Relaxed structures from a DFT study of interstitial H in amorphous In-Ga oxide (In:Ga = 1:2)

They can include metastable forms and reference structures, such as a clean host or a free molecule. Learned potentials proposed many of the starting structures, and made any amorphous part.

A periodic cell (Ga48HIn24O108, charge +1), relaxed in r2SCAN:
181
Lattice="13.0356 0 0 0 13.0356 0 0 0 13.0356" pbc="T T T"
Ga 10.736 0.611 0.096
O 0.858 1.816 0.183
O 3.799 2.778 0.158
O 1.171 6.487 0.154
O 6.423 4.636 0.345
O 4.323 10.973 0.34
O 10.951 2.377 0.53
O 6.182 8.77 0.466
O 8.798 8.249 0.677
Ga 9.957 9.79 0.721
O 3.837 5.645 0.794
Ga 12.742 3.065 0.89
O 3.322 8.505 0.938
In 2.694 1.117 1.034
Ga 4.775 4.107 1.04
O 7.943 2.474 1.269
Ga 8.019 4.321 1.264
In 2.365 10.425 1.28
In 5.659 12.275 1.323
In 10.423 6.861 1.436
O 0.51 9.33 1.437
O 10.884 12.665 1.649
O 1.515 12.449 1.827
O 0.955 4.039 1.909
Ga 0.954 5.897 1.878
O 8.859 10.713 1.877
O 10.901 8.807 2.081
O 9.14 5.422 2.173
In 4.151 7.116 2.242
In 7.345 9.228 2.161
O 7.549 0.089 2.3
O 4.273 0.398 2.317
O 12.254 6.228 2.39
Ga 9.255 12.378 2.554
O 12.452 1.961 2.828
O 4.824 3.612 2.788
O 6.113 10.884 2.839
In 12.735 12.876 2.767
Ga 12.471 9.207 2.946
O 5.882 6.128 3.042
O 2.305 6.403 3.05
O 2.224 1.797 3.087
Ga 7.758 1.891 3.087
O 2.982 10.627 3.293
O 7.556 3.812 3.389
Ga 0.988 3.102 3.508
O 5.103 8.486 3.497
O 9.546 1.561 3.581
O 12.51 10.955 3.64
In 2.772 12.659 3.636
Ga 4.631 10.17 3.812
O 7.822 8.289 3.932
Ga 8.839 5.208 4.025
Ga 11.127 2.59 4.066
Ga 5.943 4.562 4.06
In 3.914 2.426 4.238
O 10.057 6.681 4.272
O 12.906 8.143 4.403
O 9.169 12.164 4.408
O 12.621 3.892 4.51
In 12.081 6.144 4.489
Ga 6.233 7.34 4.487
In 6.84 12.112 4.463
O 6.765 1.134 4.568
Ga 2.7 5.687 4.716
O 2.283 3.853 4.814
O 10.03 3.981 4.798
O 0.956 12.839 4.805
Ga 9.358 8.221 4.954
O 7.348 5.823 5.178
O 3.549 0.638 5.316
O 4.325 6.231 5.263
O 5.077 11.087 5.326
Ga 0.325 11.153 5.268
Ga 9.393 0.766 5.421
O 5.324 3.428 5.423
O 10.483 9.615 5.365
O 11.2 1.302 5.498
O 1.165 6.167 5.663
O 7.574 10.537 5.676
O 1.535 9.891 5.806
Ga 1.028 8.057 5.943
Ga 9.337 10.955 6.023
Ga 1.945 0.721 6.332
O 5.989 8.13 6.255
O 8.559 2.173 6.38
In 0.546 4.22 6.402
In 6.471 2.074 6.502
O 11.694 5.569 6.494
O 0.675 2.028 6.568
Ga 9.704 3.573 6.587
Ga 6.059 9.993 6.633
O 2.884 8.089 6.75
O 9.085 7.602 6.771
O 12.29 11.267 6.754
O 9.288 12.599 6.898
Ga 4.488 7.136 6.993
Ga 12.033 1.522 7.118
Ga 7.407 6.256 7.059
Ga 11.464 9.656 7.219
O 12.66 8.22 7.307
Ga 2.732 9.915 7.278
O 2.107 12.074 7.284
O 6.21 0.154 7.383
O 8.873 5.023 7.374
Ga 10.322 6.314 7.385
O 5.668 5.701 7.525
O 3.171 1.461 7.684
O 11.134 3.077 7.677
O 4.501 10.479 7.739
In 4.208 12.657 7.698
O 9.746 10.07 7.783
O 7.116 10.228 8.295
O 6.348 3.07 8.413
O 0.774 4.207 8.418
Ga 8.488 8.848 8.442
In 0.347 11.723 8.543
In 7.939 12.47 8.473
O 12.135 0.496 8.621
O 3.346 4.353 8.679
O 7.549 7.231 8.702
Ga 5.191 4.484 8.836
O 4.723 7.849 8.864
Ga 2.857 2.579 9.015
H 8.519 4.855 9.024
O 1.989 9.677 8.986
O 8.682 1.326 9.247
O 10.754 6.121 9.16
O 12.14 10.082 9.203
In 11.889 4.295 9.314
In 0.32 8.291 9.344
O 2.011 7.07 9.386
Ga 7.694 2.766 9.638
Ga 1.798 5.269 9.628
In 5.548 10.525 9.763
O 4.194 12.282 9.808
O 8.466 4.474 9.933
Ga 3.267 8.36 9.909
In 10.589 0.923 9.979
Ga 6.15 7.198 9.977
O 9.435 8.602 10.06
O 9.589 11.988 10.07
O 1.311 12.322 10.207
O 4.279 2.464 10.349
O 5.787 5.356 10.381
O 0.059 5.567 10.449
O 6.833 12.208 10.366
O 1.666 2.506 10.475
O 10.936 2.968 10.628
In 10.581 10.218 10.579
In 9.587 6.641 10.793
O 6.377 8.895 10.819
O 3.834 9.977 10.945
In 4.884 0.654 11.149
Ga 2.692 11.498 11.16
O 2.673 4.956 11.292
In 0.77 0.834 11.405
O 7.06 2.764 11.381
O 13.034 8.175 11.411
O 7.644 6.75 11.525
O 3.912 7.587 11.547
Ga 8.293 11.975 11.463
O 11.759 0.283 11.639
Ga 3.051 3.211 11.592
Ga 7.166 4.816 11.616
O 2.972 0.178 12.112
Ga 12.7 6.293 12.071
Ga 7.572 8.584 12.246
O 8.608 10.317 12.165
Ga 10.573 3.706 12.293
O 8.975 0.438 12.401
O 10.909 6.777 12.404
O 1.508 10.63 12.368
Ga 2.896 6.394 12.459
O 11.331 10.195 12.543
O 8.941 4.499 12.565
O 6.169 0.433 12.737
Ga 4.511 9.162 12.67
Ga 0.059 9.519 12.672
Ga 7.554 1.637 12.764
O 12.147 4.512 12.868

A periodic cell (Ga48HIn24O108, charge +1), relaxed in HSE06:
181
Lattice="13.0356 0 0 0 13.0356 0 0 0 13.0356" pbc="T T T"
Ga 10.743 0.61 0.097
O 0.877 1.84 0.157
O 3.787 2.788 0.161
O 1.166 6.48 0.157
O 6.429 4.626 0.338
O 4.306 10.982 0.351
O 10.973 2.375 0.521
O 6.191 8.802 0.45
O 8.797 8.248 0.676
Ga 9.964 9.78 0.697
Ga 12.75 3.079 0.849
O 3.842 5.654 0.802
In 2.686 1.131 1.035
Ga 4.777 4.113 1.038
O 3.334 8.534 0.991
O 7.93 2.453 1.266
Ga 8.02 4.3 1.26
In 2.358 10.446 1.294
In 5.642 12.27 1.323
In 10.416 6.859 1.44
O 0.51 9.351 1.437
O 10.889 12.677 1.653
O 1.505 12.471 1.83
O 0.909 4.039 1.916
Ga 0.934 5.894 1.88
O 8.877 10.711 1.855
O 10.915 8.804 2.056
In 7.372 9.236 2.135
O 9.132 5.42 2.161
O 7.546 0.07 2.308
O 4.262 0.398 2.288
In 4.122 7.113 2.264
O 12.244 6.241 2.396
Ga 9.263 12.369 2.551
O 4.819 3.612 2.785
O 6.116 10.863 2.816
In 12.734 12.87 2.779
O 12.447 1.934 2.871
Ga 12.47 9.216 2.942
O 2.221 1.824 3.07
Ga 7.769 1.876 3.085
O 5.852 6.131 3.058
O 2.288 6.384 3.051
O 2.996 10.678 3.292
O 7.556 3.804 3.369
Ga 0.947 3.092 3.506
O 5.042 8.471 3.542
O 9.546 1.56 3.583
O 12.531 10.956 3.648
In 2.776 12.699 3.628
Ga 4.63 10.174 3.804
O 7.812 8.293 3.907
Ga 5.951 4.552 4.045
Ga 8.84 5.208 4.013
Ga 11.114 2.58 4.085
In 3.862 2.488 4.252
O 10.046 6.69 4.252
O 12.911 8.155 4.401
In 6.869 12.073 4.436
O 9.185 12.155 4.399
O 12.596 3.899 4.514
In 12.068 6.172 4.487
Ga 6.232 7.349 4.477
O 6.887 1.082 4.62
Ga 2.669 5.691 4.726
O 2.245 3.861 4.811
O 10.008 3.976 4.801
O 0.971 12.841 4.806
Ga 9.344 8.222 4.947
O 7.351 5.83 5.163
O 3.531 0.69 5.295
O 4.29 6.201 5.288
O 5.112 11.087 5.307
Ga 0.356 11.157 5.271
Ga 9.338 0.777 5.417
O 5.352 3.395 5.396
O 10.476 9.609 5.36
O 11.152 1.315 5.526
O 1.139 6.174 5.663
O 7.589 10.509 5.657
O 1.553 9.892 5.825
Ga 1.024 8.062 5.952
Ga 9.338 10.956 6.015
O 5.98 8.127 6.246
Ga 1.948 0.734 6.333
O 8.549 2.183 6.424
In 0.498 4.234 6.401
In 6.466 2.056 6.51
O 11.68 5.606 6.477
O 0.666 2.033 6.568
Ga 9.695 3.576 6.591
Ga 6.065 9.992 6.619
O 12.306 11.268 6.745
O 9.091 7.603 6.76
O 2.876 8.075 6.765
O 9.227 12.594 6.882
Ga 7.409 6.254 7.044
Ga 4.486 7.128 6.983
Ga 12.023 1.541 7.115
Ga 11.476 9.666 7.202
O 12.68 8.246 7.323
Ga 2.748 9.892 7.294
O 2.097 12.098 7.296
O 6.178 0.173 7.433
O 8.865 5.027 7.373
Ga 10.306 6.308 7.393
O 5.678 5.705 7.526
O 3.173 1.456 7.696
O 11.15 3.114 7.662
O 4.504 10.491 7.731
O 9.763 10.074 7.766
In 4.191 12.657 7.752
O 7.116 10.22 8.274
O 6.329 3.061 8.418
O 0.763 4.239 8.404
Ga 8.5 8.858 8.422
In 0.334 11.765 8.532
In 7.922 12.483 8.476
O 12.113 0.508 8.612
O 3.357 4.347 8.704
O 7.565 7.24 8.677
Ga 5.201 4.495 8.837
O 4.722 7.83 8.868
Ga 2.88 2.576 9.026
H 8.512 4.843 9.039
O 2.036 9.668 9.01
O 10.736 6.092 9.163
O 12.169 10.11 9.201
O 8.678 1.309 9.276
In 11.893 4.293 9.322
In 0.355 8.337 9.347
O 2.005 7.074 9.417
Ga 7.673 2.746 9.639
Ga 1.79 5.273 9.627
In 5.569 10.51 9.764
O 4.211 12.272 9.84
O 8.448 4.442 9.931
Ga 6.177 7.194 9.943
Ga 3.286 8.346 9.928
In 10.591 0.921 9.987
O 9.478 8.614 10.022
O 9.62 11.985 10.078
O 1.306 12.305 10.212
O 4.271 2.441 10.374
O 5.812 5.368 10.376
O 6.866 12.16 10.356
O 1.67 2.49 10.465
O 0.057 5.547 10.458
O 10.937 2.964 10.62
In 10.61 10.223 10.562
In 9.622 6.685 10.793
O 6.406 8.873 10.789
O 3.871 9.976 10.955
In 4.85 0.646 11.188
Ga 2.695 11.478 11.159
O 2.664 4.946 11.293
In 0.785 0.824 11.404
O 7.063 2.749 11.386
O 13.027 8.179 11.401
O 7.691 6.746 11.516
Ga 8.32 11.954 11.455
O 11.771 0.306 11.641
Ga 3.036 3.204 11.595
Ga 7.194 4.813 11.61
O 3.875 7.605 11.585
O 2.953 0.17 12.12
Ga 12.701 6.298 12.064
Ga 7.57 8.577 12.237
O 8.624 10.295 12.152
Ga 10.572 3.697 12.283
O 8.979 0.419 12.409
O 10.914 6.779 12.415
O 1.526 10.611 12.371
Ga 2.89 6.37 12.463
O 11.341 10.191 12.525
O 8.942 4.47 12.571
O 6.17 0.406 12.728
Ga 4.494 9.171 12.7
Ga 0.067 9.516 12.671
Ga 7.552 1.617 12.758
O 12.136 4.516 12.849

A periodic cell (Ga48In24O108), relaxed in r2SCAN:
180
Lattice="13.0356 0 0 0 13.0356 0 0 0 13.0356" pbc="T T T"
Ga 10.769 0.612 0.098
O 3.821 2.777 0.142
O 1.145 6.484 0.135
O 0.894 1.813 0.165
O 4.322 10.955 0.271
O 6.426 4.609 0.362
O 10.991 2.376 0.529
O 6.194 8.764 0.488
O 8.807 8.251 0.671
Ga 9.978 9.779 0.712
O 3.832 5.642 0.781
Ga 12.772 3.064 0.855
O 3.345 8.497 0.917
In 2.729 1.107 1.014
Ga 4.776 4.106 1.043
O 7.861 2.429 1.318
Ga 7.997 4.289 1.344
In 10.399 6.803 1.308
In 2.383 10.408 1.254
In 5.665 12.218 1.3
O 0.52 9.334 1.41
O 10.907 12.653 1.645
O 1.536 12.44 1.806
O 0.968 4.025 1.896
Ga 0.942 5.886 1.858
O 8.909 10.69 1.903
O 10.934 8.739 2.016
O 9.098 5.47 2.216
In 4.164 7.109 2.228
In 7.387 9.2 2.162
O 4.298 0.363 2.293
O 12.224 6.193 2.349
O 7.551 0.024 2.36
Ga 9.287 12.368 2.573
O 12.477 1.924 2.833
O 4.814 3.629 2.802
O 6.112 10.828 2.818
In 12.759 12.846 2.758
Ga 12.476 9.173 2.912
O 5.896 6.13 3.046
O 2.303 6.388 3.03
O 2.255 1.785 3.067
Ga 7.745 1.859 3.12
O 2.996 10.623 3.264
O 7.558 3.803 3.411
Ga 1.002 3.079 3.491
O 9.552 1.523 3.567
O 5.04 8.448 3.554
O 12.506 10.92 3.625
In 2.791 12.651 3.618
Ga 4.63 10.149 3.817
Ga 11.142 2.559 4.048
O 7.807 8.277 3.954
Ga 5.941 4.573 4.085
Ga 8.837 5.211 4.065
In 3.923 2.426 4.252
In 12.074 6.119 4.448
O 10.046 6.659 4.389
O 12.915 8.11 4.367
In 6.851 12.096 4.427
O 9.203 12.142 4.429
O 12.636 3.873 4.483
Ga 6.216 7.328 4.522
O 6.759 1.121 4.595
Ga 2.713 5.677 4.698
O 2.291 3.84 4.801
O 10.048 3.948 4.767
O 0.962 12.808 4.783
Ga 9.328 8.216 4.997
O 7.328 5.809 5.216
O 3.548 0.63 5.303
O 4.341 6.188 5.272
Ga 0.322 11.126 5.255
O 5.083 11.099 5.309
Ga 9.409 0.745 5.424
O 5.336 3.414 5.436
O 10.47 9.606 5.382
O 11.211 1.284 5.498
O 1.185 6.154 5.648
O 7.571 10.538 5.672
O 1.545 9.867 5.766
Ga 1.029 8.036 5.924
Ga 9.326 10.95 6.055
Ga 1.947 0.697 6.319
O 5.954 8.151 6.259
O 8.576 2.159 6.36
In 0.545 4.211 6.384
O 0.684 2.011 6.54
In 6.492 2.089 6.538
O 11.735 5.542 6.455
Ga 9.741 3.542 6.568
Ga 6.05 9.999 6.633
O 2.892 8.074 6.736
O 9.071 7.611 6.815
O 12.312 11.242 6.76
O 9.292 12.6 6.919
Ga 4.5 7.124 7.01
Ga 12.056 1.492 7.119
Ga 7.429 6.136 7.146
Ga 11.456 9.644 7.219
O 8.939 5.003 7.308
Ga 10.345 6.297 7.32
O 12.653 8.206 7.276
Ga 2.728 9.9 7.251
O 2.115 12.06 7.268
O 6.209 0.176 7.417
O 5.66 5.678 7.552
O 3.162 1.456 7.675
O 11.169 3.057 7.665
O 4.485 10.488 7.73
In 4.207 12.66 7.714
O 9.743 10.068 7.802
O 7.102 10.207 8.289
O 6.416 3.108 8.433
O 0.786 4.189 8.404
Ga 8.465 8.823 8.422
In 7.956 12.556 8.502
O 12.166 0.466 8.622
In 0.384 11.656 8.563
O 3.348 4.359 8.665
O 7.525 7.202 8.741
Ga 5.2 4.464 8.889
O 4.715 7.848 8.872
O 1.923 9.673 8.931
Ga 2.836 2.592 8.99
O 10.841 6.185 9.08
O 8.736 1.418 9.241
O 12.119 10.044 9.205
In 11.888 4.318 9.29
In 0.271 8.229 9.329
O 2.004 7.072 9.361
Ga 1.811 5.266 9.61
Ga 7.823 2.933 9.655
In 5.558 10.533 9.755
O 4.25 12.312 9.822
Ga 3.242 8.373 9.885
In 10.622 0.943 9.976
Ga 6.118 7.18 10.03
O 8.393 4.608 10.146
O 9.368 8.57 10.063
O 9.602 12.011 10.082
O 1.366 12.33 10.192
O 4.277 2.486 10.31
O 5.705 5.355 10.444
O 0.074 5.582 10.418
O 6.866 12.223 10.356
O 1.668 2.51 10.465
O 10.941 3.003 10.627
In 9.428 6.501 10.584
In 10.53 10.179 10.553
O 6.306 8.912 10.873
O 3.806 9.979 10.89
In 5 0.719 11.116
Ga 2.747 11.535 11.184
O 6.998 2.644 11.347
O 2.659 4.951 11.288
In 0.796 0.832 11.387
O 13.016 8.17 11.409
O 3.881 7.59 11.529
Ga 8.308 11.994 11.482
O 11.788 0.299 11.634
Ga 3.066 3.21 11.576
Ga 7.174 4.804 11.636
O 7.579 6.776 11.566
Ga 12.657 6.293 12.034
O 3.037 0.212 12.093
Ga 7.579 8.574 12.244
O 8.607 10.324 12.166
Ga 10.57 3.729 12.304
O 10.816 6.667 12.262
O 9.007 0.441 12.43
O 1.51 10.657 12.354
Ga 2.877 6.391 12.451
O 11.329 10.199 12.513
Ga 4.541 9.137 12.626
Ga 0.062 9.537 12.645
O 6.232 0.356 12.736
O 8.933 4.403 12.711
Ga 7.57 1.635 12.768
O 12.167 4.515 12.856

A periodic cell (Ga48HIn24O108, charge -1), relaxed in r2SCAN:
181
Lattice="13.0356 0 0 0 13.0356 0 0 0 13.0356" pbc="T T T"
Ga 10.914 0.442 0.083
O 3.844 2.773 0.131
O 6.476 4.602 0.245
O 1.167 6.436 0.159
O 11.446 2.17 0.402
O 6.149 8.687 0.42
O 4.325 10.853 0.399
Ga 0.007 3.124 0.567
O 3.948 5.661 0.673
O 8.774 8.272 0.738
Ga 9.959 9.777 0.77
In 2.786 1.072 0.936
O 3.28 8.456 0.929
Ga 4.803 4.071 0.983
In 2.367 10.411 1.25
Ga 7.98 4.064 1.264
In 5.674 12.209 1.272
O 7.29 2.312 1.393
O 0.478 9.41 1.421
In 10.348 6.854 1.496
O 10.923 12.602 1.702
O 1.498 12.501 1.76
O 0.987 3.974 1.865
Ga 0.955 5.852 1.871
O 8.882 10.704 1.934
O 9.12 5.262 2.054
O 10.91 8.799 2.118
In 7.33 9.221 2.102
In 4.175 7.08 2.189
O 4.336 0.357 2.288
O 12.249 6.182 2.332
O 7.58 13.004 2.5
Ga 9.317 12.344 2.648
O 4.773 3.733 2.782
O 6.076 10.808 2.8
In 12.75 12.825 2.825
O 2.261 1.795 2.963
O 12.476 1.835 3.037
O 5.938 6.168 3.016
O 2.338 6.315 2.999
Ga 12.481 9.23 2.951
Ga 7.671 1.822 3.176
O 2.933 10.65 3.272
O 7.534 3.788 3.415
Ga 0.941 3.016 3.471
O 9.516 1.564 3.609
O 4.97 8.437 3.557
In 2.763 12.688 3.583
O 12.511 10.938 3.719
Ga 4.58 10.153 3.776
O 7.79 8.349 3.922
Ga 8.816 5.153 3.959
Ga 11.114 2.568 4.128
Ga 5.922 4.614 4.079
O 10.001 6.693 4.071
In 3.917 2.443 4.181
In 12.049 6.139 4.408
O 12.917 8.112 4.356
In 6.814 12.095 4.413
O 12.597 3.91 4.456
Ga 6.246 7.374 4.467
O 9.308 12.162 4.502
O 6.685 1.117 4.638
Ga 2.679 5.617 4.682
O 2.236 3.785 4.775
O 10.001 3.979 4.821
O 0.948 12.852 4.813
Ga 9.346 8.21 4.908
O 3.505 0.673 5.242
O 7.342 5.817 5.172
O 4.315 6.129 5.236
O 5.059 11.091 5.269
O 5.308 3.436 5.409
O 10.465 9.588 5.401
Ga 0.319 11.189 5.355
Ga 9.386 0.76 5.506
O 1.154 6.145 5.606
O 11.152 1.371 5.65
O 7.561 10.591 5.678
O 1.518 9.888 5.784
Ga 0.999 8.035 5.922
Ga 9.33 10.943 6.067
O 5.93 8.165 6.206
Ga 1.935 0.765 6.323
O 8.508 2.186 6.397
In 0.459 4.237 6.371
O 11.647 5.603 6.371
In 6.409 2.096 6.55
Ga 9.678 3.571 6.628
O 2.857 8.065 6.648
Ga 6.031 10.015 6.601
O 0.656 2.059 6.668
O 9.026 7.556 6.684
Ga 4.456 7.139 6.903
O 12.323 11.242 6.877
O 9.282 12.585 6.984
Ga 7.466 6.217 7.075
Ga 2.735 9.872 7.219
Ga 12.028 1.546 7.272
Ga 10.327 6.351 7.32
O 12.633 8.187 7.267
Ga 11.463 9.64 7.298
O 2.079 12.147 7.275
O 6.173 0.181 7.409
O 8.927 5.036 7.438
O 5.675 5.778 7.529
O 3.27 1.543 7.563
O 11.131 3.151 7.736
O 4.463 10.511 7.678
In 4.165 12.679 7.718
O 9.715 10.016 7.815
O 7.049 10.202 8.28
O 0.62 4.512 8.353
O 6.251 3.109 8.463
Ga 8.425 8.88 8.527
In 7.884 12.529 8.51
O 3.317 4.404 8.61
O 7.494 7.267 8.692
In 0.492 11.499 8.682
O 12.168 0.481 8.763
Ga 5.148 4.567 8.815
O 4.548 7.967 8.769
O 1.901 9.743 8.88
Ga 2.954 2.588 8.957
O 10.934 6.458 9.046
O 8.665 1.446 9.232
O 1.912 7.104 9.321
O 12.072 9.932 9.27
In 11.84 4.354 9.407
In 12.985 7.862 9.381
Ga 1.799 5.277 9.596
In 5.465 10.545 9.731
Ga 7.584 2.825 9.756
Ga 5.964 7.335 9.785
O 4.208 12.359 9.794
Ga 3.066 8.462 9.876
In 10.451 0.76 10.036
O 1.52 2.644 10.12
O 9.405 11.946 10.115
O 9.314 8.581 10.171
O 1.386 12.492 10.23
O 8.103 4.471 10.334
O 6.774 12.177 10.288
O 4.103 2.412 10.415
O 5.535 5.587 10.364
O 0.003 5.746 10.452
O 11.463 2.593 10.646
In 10.473 10.229 10.62
In 9.594 6.507 10.726
O 6.302 8.875 10.796
In 0.329 1.131 10.855
H 10.422 4.743 10.91
O 3.766 10.033 10.917
In 5.179 0.703 11.11
Ga 2.751 11.677 11.222
O 6.758 2.151 11.294
O 2.55 4.858 11.292
O 3.736 7.629 11.48
O 13.013 8.197 11.475
Ga 2.773 3.039 11.636
Ga 6.907 5.122 11.561
Ga 8.066 12.028 11.65
O 11.779 12.995 11.579
O 7.766 6.767 11.686
Ga 12.629 6.353 12.147
O 3.436 0.103 12.217
Ga 10.706 3.508 12.191
Ga 7.576 8.588 12.206
O 8.521 10.328 12.208
O 1.513 10.698 12.347
O 9.18 0.462 12.376
Ga 2.863 6.327 12.398
O 10.841 6.81 12.476
Ga 4.459 9.11 12.633
Ga 0.042 9.611 12.642
O 11.281 10.217 12.565
O 1.258 2.08 12.682
O 6.67 12.993 12.705
Ga 7.79 1.685 12.769
O 8.979 3.341 12.806
O 12.177 4.517 12.778

A periodic cell (Ga48HIn24O108, charge -1), relaxed in HSE06:
181
Lattice="13.0356 0 0 0 13.0356 0 0 0 13.0356" pbc="T T T"
Ga 10.906 0.473 0.089
O 3.845 2.778 0.137
O 1.178 6.445 0.149
O 6.481 4.599 0.242
O 11.457 2.19 0.393
O 6.177 8.742 0.417
O 4.304 10.864 0.398
Ga 0.007 3.149 0.545
O 3.939 5.657 0.71
O 8.788 8.27 0.725
Ga 9.986 9.758 0.745
In 2.793 1.08 0.937
Ga 4.81 4.071 0.988
O 3.294 8.486 0.991
Ga 7.974 4.044 1.276
In 2.362 10.432 1.267
In 5.665 12.19 1.271
O 7.249 2.291 1.398
O 0.48 9.428 1.419
In 10.37 6.844 1.476
O 10.934 12.626 1.703
O 1.499 12.521 1.764
O 0.96 3.978 1.869
Ga 0.935 5.849 1.855
O 8.908 10.705 1.891
O 9.114 5.278 2.035
O 10.923 8.789 2.099
In 7.374 9.234 2.09
In 4.127 7.072 2.231
O 4.331 0.343 2.263
O 12.248 6.201 2.347
O 7.58 12.976 2.493
Ga 9.325 12.337 2.634
O 4.785 3.717 2.782
O 6.08 10.783 2.786
In 12.76 12.824 2.822
Ga 12.481 9.233 2.946
O 2.263 1.818 2.953
O 5.892 6.169 3.026
O 2.299 6.309 3.007
O 12.472 1.82 3.064
Ga 7.663 1.794 3.165
O 2.948 10.693 3.272
O 7.548 3.788 3.381
Ga 0.918 3.017 3.468
O 9.504 1.549 3.597
O 4.914 8.425 3.598
In 2.776 12.723 3.577
O 12.53 10.941 3.709
Ga 4.579 10.152 3.772
Ga 8.825 5.153 3.94
O 7.784 8.342 3.903
Ga 11.1 2.553 4.127
Ga 5.942 4.601 4.056
O 9.996 6.688 4.073
In 3.874 2.499 4.197
In 12.042 6.16 4.41
O 12.908 8.13 4.367
In 6.824 12.065 4.394
O 12.579 3.916 4.457
Ga 6.234 7.382 4.452
O 9.305 12.144 4.483
O 6.738 1.075 4.654
Ga 2.636 5.625 4.693
O 2.208 3.797 4.768
O 9.985 3.96 4.807
O 0.972 12.843 4.807
Ga 9.333 8.193 4.913
O 7.327 5.825 5.139
O 3.493 0.719 5.231
O 4.26 6.128 5.259
O 5.076 11.085 5.261
Ga 0.347 11.184 5.339
O 5.336 3.417 5.385
O 10.449 9.575 5.395
Ga 9.355 0.743 5.484
O 11.119 1.359 5.642
O 1.119 6.155 5.612
O 7.555 10.564 5.655
O 1.533 9.884 5.802
Ga 0.986 8.04 5.932
Ga 9.312 10.932 6.053
O 5.912 8.16 6.197
Ga 1.937 0.771 6.319
O 8.491 2.157 6.396
In 0.403 4.249 6.372
O 11.632 5.639 6.362
In 6.401 2.078 6.546
O 0.642 2.054 6.633
Ga 9.654 3.534 6.607
Ga 6.023 10.01 6.595
O 9.026 7.541 6.682
O 2.823 8.051 6.716
O 12.327 11.251 6.84
Ga 4.44 7.137 6.894
Ga 7.436 6.204 7.045
O 9.231 12.569 6.959
Ga 12.019 1.555 7.241
Ga 10.27 6.282 7.327
O 12.658 8.236 7.313
Ga 11.457 9.662 7.271
Ga 2.717 9.861 7.26
O 2.065 12.155 7.291
O 8.859 4.994 7.359
O 6.145 0.197 7.452
O 5.657 5.78 7.523
O 3.246 1.521 7.59
O 11.13 3.155 7.697
O 4.438 10.518 7.681
O 9.718 10.02 7.792
In 4.149 12.679 7.771
O 0.633 4.473 8.342
O 7.041 10.174 8.255
O 6.235 3.103 8.458
Ga 8.439 8.862 8.489
In 7.885 12.557 8.514
O 3.321 4.398 8.641
O 12.152 0.493 8.735
O 7.509 7.254 8.655
In 0.44 11.619 8.655
Ga 5.149 4.571 8.815
O 4.591 7.977 8.778
O 1.869 9.714 8.925
Ga 2.955 2.593 8.968
O 10.801 6.225 9.054
O 8.668 1.444 9.235
O 12.078 10.057 9.267
In 11.843 4.351 9.389
O 1.985 7.097 9.411
In 0.225 8.202 9.367
Ga 1.762 5.27 9.617
In 5.493 10.526 9.729
Ga 7.552 2.797 9.762
Ga 6.019 7.327 9.766
O 4.218 12.329 9.826
Ga 3.176 8.426 9.936
In 10.461 0.789 10.032
O 1.527 2.632 10.137
O 9.389 8.566 10.096
O 9.425 11.974 10.116
O 1.378 12.496 10.241
O 6.793 12.147 10.274
O 4.099 2.379 10.422
O 8.088 4.413 10.361
O 5.564 5.596 10.353
O 0.018 5.696 10.447
O 11.439 2.631 10.632
In 10.459 10.242 10.609
In 9.641 6.54 10.762
O 6.353 8.867 10.765
In 0.351 1.14 10.895
O 3.794 10.015 10.92
In 5.171 0.679 11.131
H 10.349 4.769 11.056
Ga 2.755 11.67 11.225
O 6.757 2.085 11.296
O 2.569 4.848 11.299
O 0.03 8.229 11.443
O 11.777 0.016 11.579
Ga 2.79 3.033 11.638
Ga 6.925 5.128 11.561
O 3.789 7.623 11.556
Ga 8.077 12.019 11.644
O 7.793 6.772 11.668
Ga 12.66 6.365 12.099
O 3.425 0.104 12.22
Ga 10.688 3.542 12.198
Ga 7.58 8.59 12.203
O 8.556 10.308 12.159
O 9.168 0.437 12.409
Ga 2.881 6.299 12.407
O 1.531 10.702 12.357
O 10.902 6.885 12.479
O 11.298 10.212 12.539
Ga 0.056 9.621 12.641
O 1.265 2.093 12.69
Ga 4.46 9.115 12.689
O 6.664 12.944 12.702
Ga 7.783 1.665 12.785
O 12.166 4.549 12.803
O 8.978 3.286 12.858
